Relaxed structures: Pm-3m KMgF3(100) on Pm-3m KZnF3(100)

1 cell of KMgF3(100) on 1 of KZnF3(100), with [001] along [010]; the film is strained by +2.1% and +2.1% in the plane and −0.9% along its normal. The learned potential PET-MAD placed the film on the substrate, for up to three pairs of terminations. DFT then relaxed up to 6 Å on each side of the interface, with the rest of the substrate held and the rest of the film rigid, and the same atoms of each slab alone.

The interface (30 F, 10 K, 5 Mg and 5 Zn atoms), relaxed in r2SCAN+rVV10:
50
Lattice="4.0344 0 0 0 4.0344 0 0 0 51.2" pbc="T T F"
F 4.028 2.02 6.716
F 2.008 4.033 6.713
Zn 2.01 2.018 6.781
K 4.029 4.034 8.7
F 2.013 2.017 8.768
F 2.013 0.002 10.78
Zn 2.013 2.019 10.783
F 4.03 2.017 10.778
K 0 0 12.793
F 2.017 2.017 12.793
F 2.017 0 14.81
F 0 2.017 14.81
Zn 2.017 2.017 14.81
K 0 0 16.827
F 2.017 2.017 16.827
F 2.017 0 18.845
F 0 2.017 18.845
Zn 2.017 2.017 18.845
K 0.002 4.033 20.85
F 2.019 2.016 20.859
F 2.02 0 22.868
F 0.002 2.016 22.868
Zn 2.019 2.017 22.873
K 0.002 4.032 24.848
F 2.018 2.016 24.886
Mg 2.017 2.014 26.847
F 4.034 2.014 26.839
F 2.015 4.031 26.84
F 2.018 2.017 28.806
K 0.004 4.032 28.795
F 2.023 0 30.765
F 0.004 2.016 30.764
Mg 2.022 2.018 30.763
K 0.003 0.002 32.725
F 2.02 2.019 32.725
F 2.02 0.002 34.681
F 0.003 2.019 34.681
Mg 2.02 2.019 34.681
K 0.003 0.002 36.638
F 2.02 2.019 36.638
F 2.02 0.002 38.595
F 0.003 2.019 38.595
Mg 2.02 2.019 38.595
K 0 4.033 40.541
F 2.018 2.02 40.559
F 2.02 0.003 42.513
F 0.002 2.019 42.512
Mg 2.017 2.019 42.532
K 0.003 0.002 44.385
F 2.017 2.021 44.487

The strained slab of Pm-3m KMgF3(100) alone (15 F, 5 K and 5 Mg atoms), relaxed in r2SCAN+rVV10:
25
Lattice="4.0344 0 0 0 4.0344 0 0 0 30.72" pbc="T T F"
F 2.014 0.003 6.504
F 4.032 2.021 6.506
Mg 2.016 2.021 6.612
K 4.033 0.001 8.469
F 2.015 2.018 8.534
F 2.017 0.001 10.488
F 0.001 2.016 10.487
Mg 2.019 2.018 10.497
K 0.003 0.002 12.454
F 2.02 2.019 12.454
F 2.02 0.002 14.411
F 0.003 2.019 14.411
Mg 2.02 2.019 14.411
K 0.003 0.002 16.367
F 2.02 2.019 16.367
F 2.02 0.002 18.324
F 0.003 2.019 18.324
Mg 2.02 2.019 18.324
F 2.018 2.02 20.289
K 0 4.033 20.27
F 2.02 0.003 22.242
F 0.002 2.019 22.241
Mg 2.017 2.019 22.261
K 0.003 0.002 24.115
F 2.017 2.021 24.216

The interface (30 F, 10 K, 5 Mg and 5 Zn atoms), relaxed in r2SCAN+rVV10:
50
Lattice="4.0344 0 0 0 4.0344 0 0 0 51.2" pbc="T T F"
F 2.012 2.016 6.683
K 4.032 4.032 6.852
F 2.014 0 8.72
Zn 2.014 2.017 8.676
F 4.032 2.014 8.72
F 2.016 2.016 10.706
K 4.033 4.03 10.742
F 2.017 0 12.722
F 0 2.017 12.722
Zn 2.017 2.017 12.722
K 0 0 14.739
F 2.017 2.017 14.739
F 2.017 0 16.756
F 0 2.017 16.756
Zn 2.017 2.017 16.756
K 0 0 18.773
F 2.017 2.017 18.773
F 2.018 0.004 20.786
F 0.002 2.019 20.786
Zn 2.019 2.021 20.783
F 2.022 2.018 22.799
K 0.005 4.033 22.788
F 2.021 0.001 24.806
F 0.005 2.014 24.804
Zn 2.022 2.018 24.811
K 0.009 0 26.783
F 2.024 2.021 26.824
F 2.026 0.006 28.778
F 0.011 2.023 28.775
Mg 2.028 2.024 28.783
K 0.01 0.006 30.731
F 2.025 2.024 30.742
F 2.026 0.008 32.7
F 0.009 2.025 32.7
Mg 2.026 2.025 32.7
K 0.009 0.008 34.656
F 2.026 2.025 34.656
F 2.026 0.008 36.613
F 0.009 2.025 36.613
Mg 2.026 2.025 36.613
K 0.009 0.008 38.569
F 2.026 2.025 38.569
F 2.022 0.009 40.536
F 0.008 2.024 40.538
Mg 2.027 2.028 40.528
K 0.005 0.007 42.546
F 2.024 2.025 42.488
Mg 2.022 2.026 44.411
F 2.02 0.009 44.517
F 0.004 2.024 44.513

The strained slab of Pm-3m KMgF3(100) alone (15 F, 5 K and 5 Mg atoms), relaxed in r2SCAN+rVV10:
25
Lattice="4.0344 0 0 0 4.0344 0 0 0 30.72" pbc="T T F"
F 2.024 2.026 6.506
K 0.007 0.006 6.609
F 2.024 0.007 8.487
F 0.007 2.024 8.486
Mg 2.024 2.025 8.457
F 2.025 2.025 10.433
K 0.009 0.007 10.451
F 2.026 0.008 12.398
F 0.009 2.025 12.398
Mg 2.026 2.025 12.398
K 0.009 0.008 14.355
F 2.026 2.025 14.355
F 2.026 0.008 16.311
F 0.009 2.025 16.311
Mg 2.026 2.025 16.311
K 0.009 0.008 18.268
F 2.026 2.025 18.268
F 2.022 0.009 20.234
F 0.008 2.024 20.236
Mg 2.027 2.028 20.226
K 0.005 0.007 22.245
F 2.024 2.025 22.187
Mg 2.022 2.026 24.11
F 2.02 0.009 24.215
F 0.004 2.024 24.211

The interface (30 F, 10 K, 5 Mg and 5 Zn atoms), relaxed in r2SCAN+rVV10:
50
Lattice="4.0344 0 0 0 4.0344 0 0 0 51.2" pbc="T T F"
F 2.012 2.016 6.592
K 4.032 4.032 6.761
F 2.014 0 8.629
Zn 2.014 2.017 8.585
F 4.032 2.014 8.629
F 2.016 2.016 10.615
K 4.033 4.03 10.651
F 2.017 0 12.631
F 0 2.017 12.631
Zn 2.017 2.017 12.631
K 0 0 14.648
F 2.017 2.017 14.648
F 2.017 0 16.665
F 0 2.017 16.665
Zn 2.017 2.017 16.665
K 0 0 18.682
F 2.017 2.017 18.682
F 2.016 0.003 20.688
Zn 2.016 2.021 20.695
F 4.034 2.021 20.704
K 4.029 0.007 22.727
F 2.017 2.026 22.708
F 2.013 0.011 24.545
Zn 2.013 2.026 24.709
F 4.03 2.034 24.951
F 2.013 2.041 26.791
Mg 4.03 2.046 26.972
F 4.03 0.028 27.077
K 2.014 0.029 28.895
F 4.03 2.047 28.918
F 4.03 0.031 30.882
F 2.013 2.049 30.871
Mg 4.03 2.049 30.883
K 2.013 0.032 32.843
F 4.03 2.049 32.843
F 4.03 0.032 34.8
F 2.013 2.049 34.8
Mg 4.03 2.049 34.8
K 2.013 0.032 36.756
F 4.03 2.049 36.756
F 4.03 0.032 38.713
F 2.013 2.049 38.713
Mg 4.03 2.049 38.713
K 2.01 0.028 40.659
F 4.029 2.05 40.678
F 4.03 0.033 42.631
F 2.012 2.049 42.63
Mg 4.027 2.049 42.65
K 2.013 0.031 44.504
F 4.027 2.05 44.605
